Relaxed surfaces of TbGeSe3 (P21/c)

Miller indices refer to the conventional cell with roughly a = 13.9 Å, b = 4.0 Å, c = 8.5 Å, beta = 82.3°. A slab's termination, or an adsorbate's site, needn't be the most stable one. Unless it was free, the lattice is the bulk crystal's, which may come from another functional.

A (100) slab (4 Ge, 12 Se and 4 Tb atoms), relaxed in r2SCAN+D4:
20
Lattice="3.9868 0 0 0 8.4222 0 0 0 26.5338" pbc="T T F"
Ge 1.015 2.48 7.768
Ge 0.979 6.691 7.768
Se 2.997 0.844 8.076
Se 2.983 5.055 8.076
Se 1.016 2.943 10.277
Se 0.977 7.154 10.277
Tb 2.89 0.843 10.973
Tb 3.091 5.054 10.973
Se 0.742 0.859 13.246
Se 1.251 5.07 13.246
Se 3.244 2.878 13.287
Se 2.736 7.089 13.287
Tb 1.097 2.893 15.561
Tb 0.896 7.104 15.561
Se 2.971 0.793 16.256
Se 3.009 5.005 16.256
Se 0.99 2.893 18.458
Se 1.004 7.104 18.458
Ge 2.972 1.256 18.766
Ge 3.008 5.467 18.766
